Relaxed structures from a DFT study of an adlayer of Cp on Si-terminated hexagonal MoSi2(10-11)

They can include metastable forms and reference structures, such as a clean host or a free molecule. Learned potentials proposed many of the starting structures, and made any amorphous part.

A slab (C30H30Mo30Si70), relaxed in rev-vdW-DF2 with the first 45 atoms held:
160
Lattice="13.8718 0 0 -5.2924 12.8226 0 0 0 25" pbc="T T F"
Si 7.802 1.327 6.018
Si 2.546 1.763 6
Si 3.97 3.891 6.018
Si -1.287 4.328 6
Si 0.137 6.456 6.018
Si 8.752 6.892 6
Si -3.696 9.02 6.018
Si 4.919 9.457 6
Si 6.343 11.585 6.018
Si 1.086 12.021 6
Si 11.927 1.24 6.596
Si 8.094 3.804 6.596
Si 4.261 6.369 6.596
Si 0.429 8.933 6.596
Si -3.404 11.498 6.596
Si 5.538 2.025 7.139
Mo 0.258 2.458 7.148
Si 1.705 4.59 7.139
Mo 10.297 5.023 7.148
Si -2.128 7.154 7.139
Mo 6.464 7.587 7.148
Si 7.911 9.719 7.139
Mo 2.631 10.152 7.148
Si 4.079 12.283 7.139
Mo -1.202 12.716 7.148
Mo 9.633 1.958 7.717
Mo 5.8 4.523 7.717
Mo 1.968 7.087 7.717
Mo -1.865 9.652 7.717
Mo 8.174 12.216 7.717
Mo 7.054 0.176 8.287
Si 1.803 0.589 8.296
Mo 3.221 2.74 8.287
Si 11.842 3.153 8.296
Mo -0.612 5.305 8.287
Si 8.009 5.718 8.296
Mo 9.427 7.869 8.287
Si 4.176 8.282 8.296
Mo 5.594 10.434 8.287
Si 0.343 10.847 8.296
Si 11.172 0.112 8.839
Si 7.34 2.676 8.839
Si 3.507 5.241 8.839
Si -0.326 7.805 8.839
Si -4.159 10.37 8.839
Si 4.686 0.883 9.398
Si 13.311 1.313 9.353
Si 0.872 3.434 9.408
Si 9.485 3.881 9.385
Si 10.921 5.999 9.413
Si 5.644 6.449 9.373
Si 7.047 8.59 9.388
Si 1.808 9.023 9.361
Si 3.24 11.141 9.397
Si -2.029 11.584 9.37
Si 8.818 0.788 10.049
Si 4.988 3.343 10.035
Si 7.336 11.031 10.047
Si -2.678 8.478 10.052
Si 1.138 5.911 10.166
Si 2.416 1.575 10.486
Mo 11.042 1.955 10.532
Si -1.366 4.145 10.525
Si 8.67 6.697 10.465
Si 0.974 11.833 10.474
Mo -4.31 12.19 10.541
Mo 7.217 4.498 10.558
Mo 3.336 7.156 10.62
Si 4.784 9.245 10.621
Mo -0.438 9.636 10.628
Mo 6.525 1.458 11.106
Mo 8.89 9.164 11.111
Mo 5.042 11.73 11.143
Mo 2.73 4.056 11.155
Mo -1.168 6.606 11.171
Mo 2.443 10.016 11.526
Mo 0.07 2.152 11.566
Mo 10.13 4.797 11.606
Mo 6.37 7.335 11.563
Mo -1.365 12.501 11.567
Si 12.599 0.046 11.796
Si 8.773 2.668 11.85
Si 1.076 7.865 11.818
Si -2.753 10.412 11.839
Si 5.05 5.149 11.907
Si 4.229 2.151 12.219
Si 10.36 7.317 12.234
Si 6.607 9.803 12.222
Si 2.717 12.43 12.236
Si 0.465 4.469 12.296
Si 1.865 0.697 12.73
Si 11.819 3.159 12.667
Si 8.091 5.858 12.705
Si 10.143 0.902 12.768
Si 6.315 3.324 12.835
Si -1.48 8.567 12.783
Si 0.398 11.087 12.811
Si 8.712 11.082 12.765
Si 2.864 5.722 12.958
Si 4.515 7.339 13.108
C -0.929 6.37 13.61
C 1.008 7.684 13.77
C 0.224 5.392 13.922
H -1.895 6.031 14.002
C -0.468 7.738 14.143
C 1.466 6.272 14.165
H 1.629 8.482 14.194
H 3.627 10.276 14.436
H 6.217 12.737 14.516
C 10.862 0.797 14.63
H 4.749 0.449 14.666
H 7.337 2.142 14.657
C 6.939 3.174 14.681
H -0.954 10.632 14.746
C 8.994 11.232 14.693
H 8.96 4.221 14.775
H 0.021 4.724 14.778
C 4.393 9.606 14.826
C 0.057 11.079 14.771
H 12.577 2.271 14.947
C 4.267 8.142 14.898
H 7.968 10.981 15.021
H 0.279 0.652 15.111
C 7.938 4.176 15.143
H 9.958 9.202 15.069
C 11.547 2.003 15.169
H 1.803 6.226 15.217
H -0.659 7.938 15.214
C 0.062 12.516 15.164
C -4.441 12.558 15.221
H 3.315 7.737 15.262
C -3.893 10.275 15.259
C 5.61 9.959 15.352
H 3.628 12.683 15.37
C 9.661 0.652 15.48
H 5.967 10.979 15.472
H 4.87 2.775 15.561
C 5.793 3.352 15.61
C 5.502 7.687 15.579
C 0.995 10.45 15.732
H 5.729 6.646 15.783
C 6.298 8.772 15.809
H 1.196 9.386 15.807
C -3.01 10.963 16.046
C -3.344 12.366 16.023
C 10.768 2.535 16.17
C 7.413 4.86 16.207
C 0.943 12.696 16.189
C 9.604 1.71 16.349
H 7.294 8.755 16.253
C 6.086 4.356 16.488
C 1.518 11.413 16.544
H 2.491 0.319 16.562
H -2.186 10.532 16.613
H 6.464 0.822 16.674
H 11.002 3.427 16.751
H 7.913 5.653 16.765
H 8.806 1.906 17.065
H 5.431 4.722 17.279
H 2.249 11.249 17.336

A slab (C30H30Mo30Si70), relaxed in rev-vdW-DF2 with the first 45 atoms held:
160
Lattice="13.8718 0 0 -5.2924 12.8226 0 0 0 25" pbc="T T F"
Si 7.802 1.327 6.018
Si 2.546 1.763 6
Si 3.97 3.891 6.018
Si -1.287 4.328 6
Si 0.137 6.456 6.018
Si 8.752 6.892 6
Si -3.696 9.02 6.018
Si 4.919 9.457 6
Si 6.343 11.585 6.018
Si 1.086 12.021 6
Si 11.927 1.24 6.596
Si 8.094 3.804 6.596
Si 4.261 6.369 6.596
Si 0.429 8.933 6.596
Si -3.404 11.498 6.596
Si 5.538 2.025 7.139
Mo 0.258 2.458 7.148
Si 1.705 4.59 7.139
Mo 10.297 5.023 7.148
Si -2.128 7.154 7.139
Mo 6.464 7.587 7.148
Si 7.911 9.719 7.139
Mo 2.631 10.152 7.148
Si 4.079 12.283 7.139
Mo -1.202 12.716 7.148
Mo 9.633 1.958 7.717
Mo 5.8 4.523 7.717
Mo 1.968 7.087 7.717
Mo -1.865 9.652 7.717
Mo 8.174 12.216 7.717
Mo 7.054 0.176 8.287
Si 1.803 0.589 8.296
Mo 3.221 2.74 8.287
Si 11.842 3.153 8.296
Mo -0.612 5.305 8.287
Si 8.009 5.718 8.296
Mo 9.427 7.869 8.287
Si 4.176 8.282 8.296
Mo 5.594 10.434 8.287
Si 0.343 10.847 8.296
Si 11.172 0.112 8.839
Si 7.34 2.676 8.839
Si 3.507 5.241 8.839
Si -0.326 7.805 8.839
Si -4.159 10.37 8.839
Si 4.674 0.885 9.405
Si 13.306 1.314 9.357
Si 0.867 3.441 9.41
Si 9.49 3.878 9.385
Si 10.92 5.985 9.411
Si 5.643 6.45 9.377
Si 7.056 8.588 9.388
Si 1.803 9.023 9.35
Si 3.258 11.138 9.399
Si -2.028 11.584 9.362
Si 8.819 0.791 10.046
Si 4.99 3.343 10.048
Si -2.681 8.458 10.021
Si 7.338 11.042 10.063
Si 1.136 5.909 10.172
Si 2.418 1.583 10.47
Mo 11.037 1.964 10.545
Si 8.662 6.657 10.466
Si 0.978 11.824 10.469
Mo -4.307 12.198 10.542
Si -1.377 4.141 10.552
Mo 7.224 4.503 10.575
Mo 3.335 7.155 10.627
Si 4.794 9.236 10.634
Mo -0.459 9.622 10.579
Mo 6.515 1.438 11.109
Mo 8.896 9.148 11.102
Mo 2.734 4.067 11.168
Mo -1.165 6.607 11.174
Mo 5.059 11.731 11.167
Mo 2.447 9.993 11.514
Mo 0.082 2.157 11.558
Mo 10.138 4.787 11.602
Mo 6.399 7.315 11.567
Mo -1.391 12.503 11.582
Si 8.714 2.705 11.825
Si 1.072 7.881 11.832
Si -2.763 10.396 11.789
Si 12.583 0.086 11.859
Si 5.071 5.138 11.901
Si 10.37 7.295 12.202
Si 6.621 9.783 12.232
Si 2.743 12.412 12.203
Si 4.14 2.108 12.255
Si 0.452 4.47 12.32
Si 1.803 0.673 12.733
Si 10.111 0.94 12.729
Si 11.852 3.108 12.748
Si -1.477 8.598 12.741
Si 0.351 11.012 12.685
Si 8.703 11.089 12.728
Si 6.196 3.214 12.861
Si 8.249 6.108 12.944
Si 2.867 5.788 12.957
Si 4.587 7.334 13.166
C -0.942 6.385 13.603
C 0.964 7.74 13.794
C 0.224 5.431 13.934
H -1.904 6.028 13.982
C -0.517 7.762 14.137
C 1.457 6.332 14.17
H 1.519 8.57 14.251
H 4.695 10.462 14.297
C -4.479 11.472 14.567
C 10.393 1.38 14.668
C 6.708 3.046 14.727
H 7.713 3.492 14.72
C 1.388 0.033 14.756
H 7.265 0.83 14.755
H 0.028 4.782 14.807
H -3.424 9.499 14.818
C 11.253 2.599 14.861
C 4.217 8.323 14.853
H 3.125 8.401 14.893
H 8.428 8.398 14.864
C 4.949 9.6 14.913
C -3.373 10.578 14.918
H 0.743 0.867 15.03
H 9.343 1.507 14.978
H 10.81 3.587 14.958
C 8.252 6.14 14.983
H 8.459 11.299 15.13
C 6.673 1.635 15.188
H 7.178 6.062 15.194
H 1.81 6.281 15.216
C 8.874 7.463 15.196
H -0.731 7.965 15.203
C -2.609 12.682 15.321
C 11.111 0.308 15.356
C -2.283 11.318 15.358
H 5.473 12.102 15.404
H 5.46 4.786 15.508
H 3.356 0.678 15.574
C 5.704 3.729 15.582
H -1.314 10.909 15.645
C 12.354 2.197 15.651
C 9.165 5.2 15.652
H 8.982 4.141 15.802
C 10.072 7.285 15.85
C 5.949 9.489 15.844
C 12.264 0.814 15.926
C 4.843 7.489 15.911
H -0.72 2.859 15.99
C 10.251 5.886 16.128
H -3.097 8.062 16.146
H 6.679 10.256 16.105
C 5.74 1.516 16.173
H 4.494 6.497 16.191
C 5.128 2.811 16.409
H 12.983 0.243 16.513
C 5.883 8.183 16.46
H 11.106 5.454 16.649
H 5.488 0.596 16.701
H 4.335 3.009 17.13
H 6.56 7.824 17.234

A slab (C30H30Mo30Si70), relaxed in rev-vdW-DF2 with the first 45 atoms held:
160
Lattice="13.8718 0 0 -5.2924 12.8226 0 0 0 25" pbc="T T F"
Si 7.802 1.327 6.018
Si 2.546 1.763 6
Si 3.97 3.891 6.018
Si -1.287 4.328 6
Si 0.137 6.456 6.018
Si 8.752 6.892 6
Si -3.696 9.02 6.018
Si 4.919 9.457 6
Si 6.343 11.585 6.018
Si 1.086 12.021 6
Si 11.927 1.24 6.596
Si 8.094 3.804 6.596
Si 4.261 6.369 6.596
Si 0.429 8.933 6.596
Si -3.404 11.498 6.596
Si 5.538 2.025 7.139
Mo 0.258 2.458 7.148
Si 1.705 4.59 7.139
Mo 10.297 5.023 7.148
Si -2.128 7.154 7.139
Mo 6.464 7.587 7.148
Si 7.911 9.719 7.139
Mo 2.631 10.152 7.148
Si 4.079 12.283 7.139
Mo -1.202 12.716 7.148
Mo 9.633 1.958 7.717
Mo 5.8 4.523 7.717
Mo 1.968 7.087 7.717
Mo -1.865 9.652 7.717
Mo 8.174 12.216 7.717
Mo 7.054 0.176 8.287
Si 1.803 0.589 8.296
Mo 3.221 2.74 8.287
Si 11.842 3.153 8.296
Mo -0.612 5.305 8.287
Si 8.009 5.718 8.296
Mo 9.427 7.869 8.287
Si 4.176 8.282 8.296
Mo 5.594 10.434 8.287
Si 0.343 10.847 8.296
Si 11.172 0.112 8.839
Si 7.34 2.676 8.839
Si 3.507 5.241 8.839
Si -0.326 7.805 8.839
Si -4.159 10.37 8.839
Si 4.687 0.883 9.398
Si 13.311 1.313 9.353
Si 0.872 3.434 9.408
Si 9.485 3.88 9.385
Si 10.92 5.999 9.413
Si 5.644 6.449 9.373
Si 7.047 8.59 9.388
Si 1.808 9.023 9.36
Si 3.24 11.141 9.396
Si -2.029 11.584 9.37
Si 8.818 0.788 10.049
Si 4.988 3.344 10.036
Si 7.336 11.031 10.047
Si -2.677 8.478 10.051
Si 1.138 5.911 10.166
Si 2.417 1.575 10.487
Mo 11.042 1.955 10.532
Si -1.366 4.145 10.525
Si 8.67 6.697 10.465
Si 0.975 11.833 10.473
Mo -4.309 12.19 10.541
Mo 7.217 4.498 10.558
Mo 3.336 7.157 10.62
Si 4.784 9.245 10.62
Mo -0.437 9.637 10.628
Mo 6.526 1.458 11.107
Mo 8.891 9.164 11.111
Mo 5.043 11.729 11.143
Mo 2.731 4.058 11.156
Mo -1.168 6.606 11.171
Mo 2.444 10.015 11.525
Mo 0.07 2.152 11.566
Mo 10.13 4.797 11.606
Mo 6.371 7.336 11.563
Mo -1.364 12.502 11.567
Si 12.601 0.046 11.797
Si 1.075 7.865 11.817
Si -2.752 10.412 11.839
Si 8.774 2.667 11.85
Si 5.051 5.152 11.908
Si 4.229 2.152 12.219
Si 10.36 7.317 12.234
Si 6.607 9.803 12.222
Si 2.718 12.43 12.236
Si 0.467 4.47 12.296
Si 1.864 0.697 12.73
Si 11.819 3.16 12.666
Si 8.09 5.858 12.705
Si 10.145 0.901 12.769
Si 6.315 3.325 12.836
Si -1.48 8.567 12.783
Si 0.4 11.09 12.812
Si 8.714 11.081 12.765
Si 2.866 5.725 12.959
Si 4.512 7.349 13.105
C -0.928 6.371 13.611
C 1.008 7.686 13.77
C 0.225 5.394 13.922
H -1.894 6.032 14.003
C -0.468 7.74 14.143
C 1.466 6.274 14.165
H 1.629 8.484 14.193
H 3.664 10.306 14.45
H 6.211 12.726 14.519
C 10.862 0.793 14.63
H 4.751 0.451 14.67
H 7.335 2.14 14.657
C 6.938 3.173 14.682
H -0.945 10.632 14.75
C 9.001 11.226 14.694
H 8.961 4.217 14.774
H 0.023 4.725 14.778
C 4.418 9.623 14.838
C 0.065 11.082 14.772
H 12.584 2.262 14.938
C 4.272 8.159 14.891
H 7.98 10.959 15.02
H 0.253 0.645 15.102
C 7.94 4.173 15.145
H 9.994 9.213 15.077
C 11.554 1.995 15.168
H 1.804 6.229 15.218
H -0.659 7.94 15.214
C 0.066 12.519 15.166
C -4.454 12.56 15.217
H 3.313 7.768 15.254
C -3.871 10.287 15.262
C 5.631 9.954 15.384
H 3.626 12.688 15.376
C 9.663 0.654 15.483
H 5.999 10.969 15.524
H 4.87 2.777 15.563
C 5.794 3.353 15.611
C 5.496 7.681 15.578
C 1.006 10.455 15.731
H 5.71 6.635 15.771
C 6.302 8.753 15.83
H 1.211 9.392 15.805
C -3 10.991 16.049
C -3.355 12.387 16.021
C 10.781 2.532 16.169
C 7.417 4.857 16.209
C 0.947 12.7 16.191
H 7.294 8.72 16.282
C 9.613 1.712 16.352
C 6.089 4.355 16.49
C 1.527 11.418 16.544
H 2.468 0.352 16.556
H -2.17 10.576 16.619
H 6.466 0.826 16.677
H 11.019 3.423 16.749
H 7.92 5.648 16.766
H 8.818 1.913 17.07
H 5.437 4.721 17.283
H 2.259 11.257 17.335

A slab (C35H35Mo30Si70), relaxed in rev-vdW-DF2 with the first 45 atoms held:
170
Lattice="13.8718 0 0 -5.2924 12.8226 0 0 0 25" pbc="T T F"
Si 7.802 1.327 6.018
Si 2.546 1.763 6
Si 3.97 3.891 6.018
Si -1.287 4.328 6
Si 0.137 6.456 6.018
Si 8.752 6.892 6
Si -3.696 9.02 6.018
Si 4.919 9.457 6
Si 6.343 11.585 6.018
Si 1.086 12.021 6
Si 11.927 1.24 6.596
Si 8.094 3.804 6.596
Si 4.261 6.369 6.596
Si 0.429 8.933 6.596
Si -3.404 11.498 6.596
Si 5.538 2.025 7.139
Mo 0.258 2.458 7.148
Si 1.705 4.59 7.139
Mo 10.297 5.023 7.148
Si -2.128 7.154 7.139
Mo 6.464 7.587 7.148
Si 7.911 9.719 7.139
Mo 2.631 10.152 7.148
Si 4.079 12.283 7.139
Mo -1.202 12.716 7.148
Mo 9.633 1.958 7.717
Mo 5.8 4.523 7.717
Mo 1.968 7.087 7.717
Mo -1.865 9.652 7.717
Mo 8.174 12.216 7.717
Mo 7.054 0.176 8.287
Si 1.803 0.589 8.296
Mo 3.221 2.74 8.287
Si 11.842 3.153 8.296
Mo -0.612 5.305 8.287
Si 8.009 5.718 8.296
Mo 9.427 7.869 8.287
Si 4.176 8.282 8.296
Mo 5.594 10.434 8.287
Si 0.343 10.847 8.296
Si 11.172 0.112 8.839
Si 7.34 2.676 8.839
Si 3.507 5.241 8.839
Si -0.326 7.805 8.839
Si -4.159 10.37 8.839
Si 13.308 1.325 9.312
Si 9.48 3.892 9.334
Si -2.001 11.575 9.343
Si 4.692 0.882 9.404
Si 0.862 3.426 9.393
Si 10.928 5.996 9.416
Si 5.653 6.439 9.382
Si 7.035 8.556 9.434
Si 1.803 9.012 9.375
Si 3.219 11.127 9.384
Si 8.812 0.793 10.024
Si 4.994 3.321 10.025
Si 7.37 11.047 9.996
Si 1.161 5.898 10.174
Si -2.704 8.459 10.183
Si 2.473 1.582 10.525
Mo 11.044 1.945 10.524
Si -1.377 4.159 10.508
Si 8.647 6.72 10.522
Mo 3.39 7.143 10.535
Si 0.963 11.836 10.474
Mo 7.222 4.504 10.566
Si 4.786 9.241 10.646
Mo -4.254 12.206 10.562
Mo -0.459 9.643 10.71
Mo 6.541 1.486 11.144
Mo 2.701 4.012 11.098
Mo 5.012 11.754 11.063
Mo 8.824 9.196 11.195
Mo -1.152 6.63 11.251
Mo 0.044 2.154 11.496
Mo 10.12 4.725 11.532
Mo 2.444 10.015 11.533
Mo -1.352 12.5 11.511
Mo 6.307 7.284 11.637
Si 12.514 0.099 11.76
Si 8.811 2.623 11.815
Si -2.823 10.463 11.786
Si 4.939 5.055 11.909
Si 1.286 7.72 11.87
Si 0.461 4.464 12.245
Si 6.505 9.889 12.231
Si 2.733 12.441 12.186
Si 10.412 7.066 12.299
Si 4.223 2.106 12.385
Si 1.74 0.768 12.733
Si 11.829 3.184 12.69
Si 8.044 5.664 12.721
Si 8.567 11.264 12.681
Si 10.15 0.855 12.764
Si 6.4 3.364 12.797
Si 0.403 11.073 12.844
Si -1.048 8.543 12.943
Si 4.086 6.958 12.974
Si 2.929 4.818 13.475
C 9.019 9.002 13.562
C -0.812 6.376 13.72
C -2.976 10.39 13.747
C 1.331 7.342 13.788
C 0.206 5.237 13.941
C 10.179 8.066 13.898
C 5.852 8.095 14.004
H 8.091 8.616 13.966
C -2.482 9.001 14.084
C 6.057 9.62 14.082
C 9.423 10.396 14.104
H -1.779 6.186 14.206
C -0.069 7.637 14.215
H 2.044 8.057 14.207
H -2.39 11.196 14.198
C 3.712 2.108 14.259
C 1.555 5.91 14.275
C 2.521 1.122 14.512
H 6.636 7.477 14.457
C 10.943 0.996 14.641
H 7.948 2.726 14.572
C 7.32 3.632 14.638
H 9.185 4.85 14.645
C 4.461 7.832 14.604
C 4.769 10.155 14.581
H 11.441 0.013 14.685
H 12.93 2.098 14.676
H -0.102 4.503 14.703
C 8.089 4.931 14.688
H 6.884 9.94 14.74
H 4.596 11.219 14.728
H 4.591 1.701 14.794
C 3.269 3.474 14.841
H 10.008 7.46 14.809
H 2.639 11.858 14.796
H 2.878 0.162 14.914
C 11.861 2.154 14.868
C 3.906 9.176 14.91
H 0.878 9.838 14.925
C 0.588 10.899 14.881
H -2.104 8.929 15.119
H 9.216 10.608 15.17
C 1.643 11.879 15.227
H -0.193 7.861 15.291
H 1.737 5.952 15.371
H 4.424 7.109 15.438
H 2.948 9.343 15.403
C 1.639 1.862 15.454
H 4.039 3.919 15.494
C 9.826 1.238 15.562
C 2.038 3.135 15.633
H 8.959 0.592 15.658
C 6.388 3.709 15.742
C 11.272 2.984 15.824
C 7.526 5.684 15.774
C -0.536 11.272 15.769
H 0.774 1.405 15.94
H -1.452 10.701 15.885
H 5.706 2.91 16.021
H 7.895 6.652 16.116
C 1.147 12.781 16.126
C 10.019 2.438 16.215
H 11.705 3.91 16.205
H 1.534 3.852 16.284
C 6.492 4.949 16.371
H 6.968 0.816 16.541
C -0.203 12.395 16.472
H 9.321 2.899 16.914
H 4.452 0.089 17.191
H 5.887 5.281 17.215

A slab (C35H35Mo30Si70), relaxed in rev-vdW-DF2 with the first 45 atoms held:
170
Lattice="13.8718 0 0 -5.2924 12.8226 0 0 0 25" pbc="T T F"
Si 7.802 1.327 6.018
Si 2.546 1.763 6
Si 3.97 3.891 6.018
Si -1.287 4.328 6
Si 0.137 6.456 6.018
Si 8.752 6.892 6
Si -3.696 9.02 6.018
Si 4.919 9.457 6
Si 6.343 11.585 6.018
Si 1.086 12.021 6
Si 11.927 1.24 6.596
Si 8.094 3.804 6.596
Si 4.261 6.369 6.596
Si 0.429 8.933 6.596
Si -3.404 11.498 6.596
Si 5.538 2.025 7.139
Mo 0.258 2.458 7.148
Si 1.705 4.59 7.139
Mo 10.297 5.023 7.148
Si -2.128 7.154 7.139
Mo 6.464 7.587 7.148
Si 7.911 9.719 7.139
Mo 2.631 10.152 7.148
Si 4.079 12.283 7.139
Mo -1.202 12.716 7.148
Mo 9.633 1.958 7.717
Mo 5.8 4.523 7.717
Mo 1.968 7.087 7.717
Mo -1.865 9.652 7.717
Mo 8.174 12.216 7.717
Mo 7.054 0.176 8.287
Si 1.803 0.589 8.296
Mo 3.221 2.74 8.287
Si 11.842 3.153 8.296
Mo -0.612 5.305 8.287
Si 8.009 5.718 8.296
Mo 9.427 7.869 8.287
Si 4.176 8.282 8.296
Mo 5.594 10.434 8.287
Si 0.343 10.847 8.296
Si 11.172 0.112 8.839
Si 7.34 2.676 8.839
Si 3.507 5.241 8.839
Si -0.326 7.805 8.839
Si -4.159 10.37 8.839
Si 13.31 1.311 9.343
Si 4.69 0.891 9.419
Si 0.868 3.433 9.406
Si 9.492 3.877 9.368
Si 10.926 5.989 9.408
Si 5.642 6.448 9.363
Si 7.043 8.585 9.381
Si 1.811 9.023 9.362
Si 3.236 11.138 9.401
Si -2.025 11.591 9.359
Si -2.669 8.461 10.039
Si 8.807 0.782 10.062
Si 4.992 3.333 10.051
Si 7.321 11.023 10.061
Si 1.143 5.913 10.166
Si 2.447 1.591 10.504
Mo 11.042 1.952 10.531
Si -1.365 4.141 10.53
Si 8.674 6.683 10.461
Si 0.961 11.841 10.488
Mo -4.321 12.171 10.524
Mo 7.231 4.506 10.58
Mo 3.344 7.164 10.619
Si 4.786 9.241 10.64
Mo -0.433 9.634 10.633
Mo 2.731 4.077 11.129
Mo 8.891 9.141 11.065
Mo 6.52 1.472 11.174
Mo -1.163 6.606 11.172
Mo 5.037 11.723 11.158
Mo 0.061 2.143 11.545
Mo 6.374 7.307 11.546
Mo 2.431 10.018 11.534
Mo 10.145 4.788 11.57
Mo -1.399 12.498 11.565
Si 12.605 0.043 11.82
Si 8.794 2.671 11.822
Si 1.081 7.863 11.831
Si -2.752 10.387 11.785
Si 5.027 5.133 11.888
Si 10.321 7.276 12.234
Si 6.639 9.777 12.233
Si 2.709 12.41 12.246
Si 0.458 4.452 12.294
Si 4.121 2.147 12.509
Si 1.793 0.633 12.639
Si 11.806 3.144 12.707
Si 10.149 0.883 12.754
Si 6.37 3.373 12.816
Si 8.061 5.81 12.774
Si -1.495 8.553 12.783
Si 8.669 11.024 12.791
Si 0.3 11.079 12.833
Si 2.85 5.722 12.968
Si 4.58 7.247 13.18
C -0.937 6.353 13.6
C 1.004 7.667 13.782
C 0.205 5.372 13.92
H -1.91 6.02 13.981
C -0.477 7.717 14.144
C 1.444 6.25 14.159
H 1.651 8.421 14.253
H 4.686 10.258 14.341
C 3.874 2.252 14.516
H 7.953 2.71 14.536
C 10.91 1 14.634
H 9.227 4.78 14.589
C 8.135 4.923 14.623
H -3.469 11.156 14.603
H 11.408 0.016 14.669
H 12.891 2.11 14.693
C 7.348 3.627 14.651
C 9.315 10.983 14.655
H 4.843 1.778 14.766
C 11.813 2.174 14.847
H 4.325 4.463 14.838
H 0.003 4.708 14.78
H 9.289 8.713 14.821
C 0.347 10.844 14.803
H 0.994 9.961 14.917
C 4.729 8.059 14.969
C 4.301 9.486 15.006
H 2.706 0.391 15.093
C 2.767 1.474 15.134
C 3.681 3.616 15.066
H 5.826 7.941 15.053
H 1.917 12.468 15.093
H 1.8 6.224 15.2
H -0.662 7.896 15.219
C 8.887 9.661 15.178
H 0.023 0.215 15.324
H -1.653 9.897 15.377
C 8.513 11.959 15.433
C 0.955 12.063 15.401
C -0.944 10.707 15.527
C 9.801 1.223 15.561
H 8.947 0.557 15.666
C 7.651 5.694 15.748
C 11.219 2.992 15.821
C 6.538 3.709 15.844
C 2.017 2.299 15.93
C 2.579 3.627 15.878
H 8.001 6.696 16.001
C 3.4 9.642 16.02
C 3.983 7.425 16.083
C 7.893 9.855 16.093
C 9.986 2.422 16.226
H 5.895 2.917 16.22
H 11.64 3.924 16.199
H 2.907 10.57 16.305
C 7.659 11.276 16.251
H 2.181 4.492 16.41
C 6.694 4.965 16.447
H 4.071 6.375 16.357
C -1.061 11.72 16.432
C 0.116 12.565 16.35
H 1.156 2.004 16.53
H 7.347 9.078 16.63
C 3.198 8.365 16.681
H 9.292 2.864 16.941
H 6.913 11.716 16.914
H 5.585 0.624 16.967
H -1.898 11.878 17.113
H 6.163 5.304 17.336
H 2.524 8.2 17.522
